Relaxed structures: Fm-3m KF(100) on Cmce LaOS(110)

10 cells of KF(100) on 3 of LaOS(110), with [011] along [1-10]; the film is strained by −3.1% and −4.8% in the plane and +1.5% along its normal. The learned potential PET-MAD placed the film on the substrate, for up to three pairs of terminations. DFT then relaxed up to 6 Å on each side of the interface, with the rest of the substrate held and the rest of the film rigid, and the same atoms of each slab alone.

The interface (70 F, 70 K, 42 La, 42 O and 42 S atoms), relaxed in r2SCAN+rVV10:
266
Lattice="0 7.23 0 -17.7677 0 0 0 0 50.4" pbc="T T F"
S -13.94 0.259 6.787
S -8.017 0.259 6.787
S -2.094 0.259 6.787
La -17.758 5.305 7.125
La -11.835 5.305 7.125
La -5.913 5.305 7.125
O -16.412 3.751 7.849
O -13.222 3.823 7.781
O -10.489 3.751 7.849
O -7.3 3.823 7.781
O -4.566 3.751 7.849
O -1.377 3.823 7.781
S -15.444 7.078 8.214
S -9.521 7.078 8.214
S -3.599 7.078 8.214
La -11.883 2.023 8.552
La -5.96 2.023 8.552
La -0.038 2.023 8.552
La -14.814 4.139 9.463
La -8.891 4.139 9.463
La -2.968 4.139 9.463
S -12.557 6.43 9.715
S -6.635 6.43 9.715
S -0.712 6.43 9.715
O -13.331 2.459 10.34
O -7.408 2.459 10.34
O -1.486 2.459 10.34
O -16.298 2.421 10.41
O -10.376 2.421 10.41
O -4.453 2.421 10.41
S -16.988 5.774 11.053
S -11.066 5.774 11.053
S -5.143 5.774 11.053
La -14.816 0.781 11.237
La -8.893 0.781 11.237
La -2.97 0.781 11.237
La -11.845 2.924 12.195
La -5.923 2.924 12.195
La 0 2.924 12.195
S -14.066 5.163 12.39
S -8.143 5.163 12.39
S -2.221 5.163 12.39
O -13.326 1.258 13.035
O -7.403 1.258 13.035
O -1.481 1.258 13.035
O -16.287 1.231 13.094
O -10.364 1.231 13.094
O -4.442 1.231 13.094
S -15.547 4.556 13.739
S -9.624 4.556 13.739
S -3.702 4.556 13.739
La -11.845 6.795 13.934
La -5.923 6.795 13.934
La 0 6.795 13.934
La -14.806 1.709 14.898
La -8.884 1.709 14.898
La -2.961 1.709 14.898
S -12.586 3.948 15.093
S -6.663 3.948 15.093
S -0.741 3.948 15.093
O -13.326 0.043 15.738
O -7.403 0.043 15.738
O -1.481 0.043 15.738
O -16.287 0.016 15.797
O -10.364 0.016 15.797
O -4.442 0.016 15.797
S -17.027 3.342 16.442
S -11.104 3.342 16.442
S -5.182 3.342 16.442
La -14.806 5.58 16.637
La -8.884 5.58 16.637
La -2.961 5.58 16.637
La -11.845 0.494 17.601
La -5.923 0.494 17.601
La 0 0.494 17.601
S -14.066 2.733 17.797
S -8.143 2.733 17.797
S -2.221 2.733 17.797
O -13.326 6.058 18.442
O -7.403 6.058 18.442
O -1.481 6.058 18.442
O -16.287 6.032 18.501
O -10.364 6.032 18.501
O -4.442 6.032 18.501
S -15.547 2.127 19.145
S -9.624 2.127 19.145
S -3.702 2.127 19.145
La -11.845 4.365 19.341
La -5.923 4.365 19.341
La 0 4.365 19.341
La -14.807 6.514 20.293
La -8.877 6.49 20.313
La -2.956 6.522 20.299
S -12.614 1.508 20.514
S -6.663 1.534 20.48
S -0.802 1.546 20.482
O -13.324 4.855 21.146
O -1.477 4.867 21.14
O -16.299 4.839 21.18
O -10.36 4.8 21.232
O -7.397 4.836 21.152
O -4.429 4.824 21.197
S -11.123 0.787 21.801
S -5.181 0.909 21.827
S -17.081 0.954 21.832
La -14.835 3.168 22.074
La -8.894 3.151 22.149
La -2.917 3.182 22.12
La -11.857 5.222 23.047
La -17.743 5.326 22.961
La -5.895 5.287 22.955
S -14.325 0.211 23.23
S -8.014 0.261 23.283
S -2.217 0.282 23.36
O -10.513 3.419 23.807
O -13.279 3.506 23.763
O -4.496 3.561 23.838
O -1.377 3.677 23.847
O -16.34 3.63 23.86
O -7.329 3.648 23.891
La -11.956 1.78 24.435
La -5.894 2.043 24.524
S -9.631 7.001 24.515
La -17.722 2.115 24.644
S -3.835 6.975 24.602
S -15.763 6.952 24.69
F -12.219 6.684 25.605
K -14.549 4.295 25.879
K -9.561 4.121 26.083
K -3.094 4.293 26.089
F -16.098 2.294 26.748
F -5.21 2.208 26.848
F -1.253 2.197 26.774
F -12.112 2.31 26.784
K -14.08 0.508 27.178
K -6.887 0.279 27.531
K -10.32 0.411 27.451
K -3.221 0.513 27.457
F -8.484 2.229 27.487
K -17.406 0.265 27.59
F -4.97 5.852 27.557
F -1.511 5.859 27.575
K -17.524 4.13 27.672
K -6.738 4.098 27.653
F -15.598 5.749 27.763
F -8.644 5.764 27.766
F -13.871 0.519 29.882
K -12.113 2.379 29.872
F -10.431 0.483 30.103
K -8.634 2.313 30.141
F -17.447 0.499 30.162
F -6.793 0.482 30.153
F -3.232 0.521 30.158
K -15.629 2.307 30.202
K -5.027 2.288 30.216
K -1.476 2.295 30.244
F -17.452 4.071 30.233
F -6.783 4.079 30.236
K -12.159 5.877 30.239
K -4.969 5.874 30.161
K -1.523 5.872 30.192
F -3.238 4.032 30.329
F -13.891 4.068 30.341
F -10.401 4.11 30.338
K -15.619 5.891 30.26
K -8.616 5.883 30.278
K -17.463 0.478 32.889
K -13.909 0.478 32.889
K -10.355 0.478 32.889
K -6.802 0.478 32.889
K -3.248 0.478 32.889
F -15.686 2.286 32.889
F -12.132 2.286 32.889
F -8.579 2.286 32.889
F -5.025 2.286 32.889
F -1.472 2.286 32.889
K -17.463 4.093 32.889
K -13.909 4.093 32.889
K -10.355 4.093 32.889
K -6.802 4.093 32.889
K -3.248 4.093 32.889
F -15.686 5.901 32.889
F -12.132 5.901 32.889
F -8.579 5.901 32.889
F -5.025 5.901 32.889
F -1.472 5.901 32.889
F -17.463 0.478 35.568
F -13.909 0.478 35.568
F -10.355 0.478 35.568
F -6.802 0.478 35.568
F -3.248 0.478 35.568
K -15.686 2.286 35.568
K -12.132 2.286 35.568
K -8.579 2.286 35.568
K -5.025 2.286 35.568
K -1.472 2.286 35.568
F -17.463 4.093 35.568
F -13.909 4.093 35.568
F -10.355 4.093 35.568
F -6.802 4.093 35.568
F -3.248 4.093 35.568
K -15.686 5.901 35.568
K -12.132 5.901 35.568
K -8.579 5.901 35.568
K -5.025 5.901 35.568
K -1.472 5.901 35.568
K -17.463 0.478 38.246
K -13.909 0.478 38.246
K -10.355 0.478 38.246
K -6.802 0.478 38.246
K -3.248 0.478 38.246
F -15.686 2.286 38.246
F -12.132 2.286 38.246
F -8.579 2.286 38.246
F -5.025 2.286 38.246
F -1.472 2.286 38.246
K -17.463 4.093 38.246
K -13.909 4.093 38.246
K -10.355 4.093 38.246
K -6.802 4.093 38.246
K -3.248 4.093 38.246
F -15.686 5.901 38.246
F -12.132 5.901 38.246
F -8.579 5.901 38.246
F -5.025 5.901 38.246
F -1.472 5.901 38.246
F -17.454 0.486 40.935
F -13.901 0.486 40.935
F -10.347 0.486 40.935
F -6.793 0.486 40.935
F -3.24 0.486 40.935
K -15.677 2.292 40.929
K -12.124 2.292 40.929
K -8.57 2.292 40.929
K -5.016 2.292 40.929
K -1.463 2.292 40.929
F -17.454 4.101 40.935
F -13.901 4.101 40.935
F -10.347 4.101 40.935
F -6.793 4.101 40.935
F -3.24 4.101 40.935
K -15.677 5.908 40.929
K -12.124 5.908 40.929
K -8.57 5.908 40.929
K -5.016 5.908 40.929
K -1.463 5.908 40.929
K -17.462 0.478 43.615
K -13.908 0.478 43.615
K -10.355 0.478 43.615
K -6.801 0.478 43.615
K -3.248 0.478 43.615
F -15.685 2.285 43.593
F -12.132 2.285 43.593
F -8.578 2.285 43.593
F -5.025 2.285 43.593
F -1.471 2.285 43.593
K -17.462 4.093 43.615
K -13.908 4.093 43.615
K -10.355 4.093 43.615
K -6.801 4.093 43.615
K -3.248 4.093 43.615
F -15.685 5.9 43.593
F -12.132 5.9 43.593
F -8.578 5.9 43.593
F -5.025 5.9 43.593
F -1.471 5.9 43.593

The strained slab of Fm-3m KF(100) alone (70 F and 70 K atoms), relaxed in r2SCAN+rVV10:
140
Lattice="0 7.23 0 -17.7677 0 0 0 0 30.24" pbc="T T F"
K -17.463 0.485 7.055
K -13.911 0.487 7.081
K -10.358 0.484 7.088
K -6.807 0.484 7.058
K -3.251 0.489 7.084
F -15.691 2.292 7.102
F -12.136 2.292 7.118
F -8.584 2.292 7.099
F -5.029 2.292 7.106
F -1.472 2.292 7.1
K -17.465 4.102 7.089
K -13.911 4.099 7.086
K -10.36 4.098 7.079
K -6.806 4.1 7.095
K -3.252 4.101 7.077
F -15.688 5.908 7.101
F -12.135 5.907 7.106
F -8.585 5.905 7.102
F -5.029 5.909 7.1
F -1.476 5.908 7.1
F -17.469 0.486 9.768
F -13.914 0.487 9.772
F -10.359 0.487 9.773
F -6.806 0.486 9.765
F -3.252 0.487 9.773
K -15.691 2.292 9.78
K -12.137 2.293 9.788
K -8.582 2.293 9.78
K -5.029 2.292 9.778
K -1.476 2.293 9.777
F -17.468 4.102 9.773
F -13.914 4.102 9.774
F -10.359 4.101 9.775
F -6.805 4.102 9.774
F -3.254 4.1 9.768
K -15.692 5.91 9.78
K -12.136 5.911 9.778
K -8.581 5.909 9.778
K -5.029 5.909 9.78
K -1.476 5.908 9.778
K -17.466 0.485 12.459
K -13.912 0.485 12.459
K -10.359 0.485 12.459
K -6.805 0.485 12.459
K -3.252 0.485 12.459
F -15.689 2.292 12.459
F -12.135 2.292 12.459
F -8.582 2.292 12.459
F -5.028 2.292 12.459
F -1.475 2.292 12.459
K -17.466 4.1 12.459
K -13.912 4.1 12.459
K -10.359 4.1 12.459
K -6.805 4.1 12.459
K -3.252 4.1 12.459
F -15.689 5.907 12.459
F -12.135 5.907 12.459
F -8.582 5.907 12.459
F -5.028 5.907 12.459
F -1.475 5.907 12.459
F -17.466 0.485 15.138
F -13.912 0.485 15.138
F -10.359 0.485 15.138
F -6.805 0.485 15.138
F -3.252 0.485 15.138
K -15.689 2.292 15.138
K -12.135 2.292 15.138
K -8.582 2.292 15.138
K -5.028 2.292 15.138
K -1.475 2.292 15.138
F -17.466 4.1 15.138
F -13.912 4.1 15.138
F -10.359 4.1 15.138
F -6.805 4.1 15.138
F -3.252 4.1 15.138
K -15.689 5.907 15.138
K -12.135 5.907 15.138
K -8.582 5.907 15.138
K -5.028 5.907 15.138
K -1.475 5.907 15.138
K -17.466 0.485 17.817
K -13.912 0.485 17.817
K -10.359 0.485 17.817
K -6.805 0.485 17.817
K -3.252 0.485 17.817
F -15.689 2.292 17.817
F -12.135 2.292 17.817
F -8.582 2.292 17.817
F -5.028 2.292 17.817
F -1.475 2.292 17.817
K -17.466 4.1 17.817
K -13.912 4.1 17.817
K -10.359 4.1 17.817
K -6.805 4.1 17.817
K -3.252 4.1 17.817
F -15.689 5.907 17.817
F -12.135 5.907 17.817
F -8.582 5.907 17.817
F -5.028 5.907 17.817
F -1.475 5.907 17.817
F -17.457 0.492 20.505
F -13.904 0.492 20.505
F -10.35 0.492 20.505
F -6.796 0.492 20.505
F -3.243 0.492 20.505
K -15.68 2.299 20.499
K -12.127 2.299 20.499
K -8.573 2.299 20.499
K -5.02 2.299 20.499
K -1.466 2.299 20.499
F -17.457 4.107 20.505
F -13.904 4.107 20.505
F -10.35 4.107 20.505
F -6.796 4.107 20.505
F -3.243 4.107 20.505
K -15.68 5.914 20.499
K -12.127 5.914 20.499
K -8.573 5.914 20.499
K -5.02 5.914 20.499
K -1.466 5.914 20.499
K -17.465 0.484 23.185
K -13.912 0.484 23.185
K -10.358 0.484 23.185
K -6.804 0.484 23.185
K -3.251 0.484 23.185
F -15.689 2.292 23.163
F -12.135 2.292 23.163
F -8.581 2.292 23.163
F -5.028 2.292 23.163
F -1.474 2.292 23.163
K -17.465 4.099 23.185
K -13.912 4.099 23.185
K -10.358 4.099 23.185
K -6.804 4.099 23.185
K -3.251 4.099 23.185
F -15.689 5.907 23.163
F -12.135 5.907 23.163
F -8.581 5.907 23.163
F -5.028 5.907 23.163
F -1.474 5.907 23.163
